Relaxed surfaces of MnS (F-43m)

Miller indices refer to the conventional cell with roughly a = 5.6 Å. A slab's termination, or an adsorbate's site, needn't be the most stable one. Unless it was free, the lattice is the bulk crystal's, which may come from another functional.

A (110) slab (12 Mn and 12 S atoms), relaxed in r2SCAN+rVV10:
24
Lattice="6.7764 0 0 2.319 6.3672 0 0 0 23.9955" pbc="T T F"
S 3.436 2.413 6.997
S 7.984 5.597 6.997
Mn 3.636 0.206 7.599
Mn 1.408 3.389 7.599
Mn 4.482 3.11 9
Mn 9.03 6.293 9
S 6.731 2.32 9.119
S 4.502 5.504 9.119
S 3.344 2.344 10.989
S 7.892 5.527 10.989
Mn 7.864 3.136 11.066
Mn 5.635 6.319 11.066
Mn 4.476 3.136 12.929
Mn 9.023 6.319 12.929
S 6.733 2.344 13.006
S 4.504 5.527 13.006
S 3.343 2.32 14.876
S 7.891 5.504 14.876
Mn 7.871 3.11 14.996
Mn 5.642 6.293 14.996
Mn 0.248 0.206 16.396
Mn 4.796 3.389 16.396
S 6.824 2.413 16.999
S 4.596 5.597 16.999

A (331) slab (36 Mn and 36 S atoms), relaxed in r2SCAN+rVV10 with the first 24 atoms held:
72
Lattice="7.7724 0 0 0 17.1013 0 0 0 24.6875" pbc="T T F"
Mn 1.943 6.784 10.925
Mn 5.829 6.784 10.925
Mn 0 15.335 10.925
Mn 3.886 15.335 10.925
S 0 8.136 11.24
S 3.886 8.136 11.24
S 1.943 16.687 11.24
S 5.829 16.687 11.24
Mn 0 3.64 12.186
Mn 3.886 3.64 12.186
Mn 1.943 12.19 12.186
Mn 5.829 12.19 12.186
S 1.943 4.991 12.501
S 5.829 4.991 12.501
S 0 13.542 12.501
S 3.886 13.542 12.501
Mn 1.943 0.495 13.448
Mn 5.829 0.495 13.448
Mn 0 9.046 13.448
Mn 3.886 9.046 13.448
S 0 1.847 13.763
S 3.886 1.847 13.763
S 1.943 10.397 13.763
S 5.829 10.397 13.763
S 1.953 0.697 7.316
S 5.839 0.697 7.316
S 3.877 9.248 7.316
S 7.763 9.248 7.316
Mn 1.913 8.1 7.751
Mn 5.799 8.1 7.751
Mn 0.031 16.65 7.751
Mn 3.917 16.65 7.751
S 1.996 5.905 8.627
S 5.882 5.905 8.627
S 3.834 14.456 8.627
S 7.72 14.456 8.627
Mn 0.065 4.817 9.338
Mn 3.951 4.817 9.338
Mn 1.879 13.367 9.338
Mn 5.765 13.367 9.338
Mn 1.895 1.323 9.607
Mn 5.781 1.323 9.607
Mn 0.048 9.874 9.607
Mn 3.934 9.874 9.607
S 3.844 2.628 10.008
S 7.73 2.628 10.008
S 1.986 11.179 10.008
S 5.872 11.179 10.008
Mn 1.96 5.816 14.833
Mn 5.846 5.816 14.833
Mn 3.87 14.366 14.833
Mn 7.756 14.366 14.833
S 0.014 7.201 14.918
S 3.9 7.201 14.918
S 1.93 15.752 14.918
S 5.816 15.752 14.918
Mn 3.819 2.794 16.102
Mn 7.705 2.794 16.102
Mn 2.011 11.345 16.102
Mn 5.897 11.345 16.102
S 1.9 4.084 16.327
S 5.786 4.084 16.327
S 0.043 12.635 16.327
S 3.929 12.635 16.327
Mn 1.916 0.065 16.837
Mn 5.802 0.065 16.837
Mn 0.027 8.615 16.837
Mn 3.913 8.615 16.837
S 3.842 0.972 17.638
S 7.728 0.972 17.638
S 1.987 9.523 17.638
S 5.874 9.523 17.638

A (111) slab (16 Mn and 16 S atoms), relaxed in r2SCAN+rVV10 with the first 16 atoms held:
32
Lattice="6.7764 0 0 0 7.7724 0 0 0 24.6268" pbc="T T F"
Mn 2.319 0 10.324
Mn 5.707 1.943 10.324
Mn 2.319 3.886 10.324
Mn 5.707 5.829 10.324
S 0.068 0 11.12
S 3.456 1.943 11.12
S 0.068 3.886 11.12
S 3.456 5.829 11.12
Mn 0.09 0 13.507
Mn 3.478 1.943 13.507
Mn 0.09 3.886 13.507
Mn 3.478 5.829 13.507
S 4.615 0 14.303
S 1.227 1.943 14.303
S 4.615 3.886 14.303
S 1.227 5.829 14.303
S 2.309 0.043 7.876
S 5.697 1.9 7.876
S 2.309 3.929 7.876
S 5.697 5.787 7.876
Mn 1.17 1.987 8.45
Mn 4.559 3.842 8.45
Mn 1.17 5.873 8.45
Mn 4.559 7.728 8.45
Mn 1.251 1.988 16.78
Mn 4.639 3.841 16.78
Mn 1.251 5.875 16.78
Mn 4.639 7.727 16.78
S 2.379 0.041 17.413
S 5.767 1.902 17.413
S 2.379 3.927 17.413
S 5.767 5.788 17.413

A (211) slab (20 Mn and 20 S atoms), relaxed in r2SCAN+rVV10 with the first 12 atoms held:
40
Lattice="7.7724 0 0 3.8862 9.5513 0 0 0 25.5735" pbc="T T F"
S 3.886 0.903 11.657
S 7.772 0.903 11.657
Mn 3.886 3.29 11.657
Mn 7.772 3.29 11.657
S 1.943 4.097 12.787
S 5.829 4.097 12.787
Mn 5.829 6.485 12.787
Mn 9.716 6.485 12.787
Mn 3.886 0.128 13.916
Mn 7.772 0.128 13.916
S 3.886 7.292 13.916
S 7.772 7.292 13.916
S 7.836 6.863 6.975
Mn 7.77 8.933 7.753
S 5.8 0.738 8.22
S 1.979 0.715 8.253
Mn 1.959 2.991 8.602
Mn 5.565 2.92 8.909
Mn 7.767 6.309 9.15
Mn 7.79 1.413 9.26
S 7.672 3.9 9.307
S 3.749 4.224 9.367
Mn 3.913 6.462 10.034
S 9.569 7.199 10.493
S 6.004 7.26 10.504
Mn 1.997 0.065 10.578
Mn 9.623 9.538 10.56
S 1.93 1.009 14.912
S 5.841 0.984 14.953
Mn 2.014 3.444 15.196
Mn 5.849 3.402 15.171
S 7.79 4.057 16.206
S 3.939 4.207 16.234
Mn 7.809 6.396 16.257
Mn 3.913 6.514 16.268
Mn 6.005 9.244 16.85
Mn 9.122 9.424 17
S 9.758 7.241 17.289
S 5.842 7.111 17.416
S 3.478 0.715 18.179
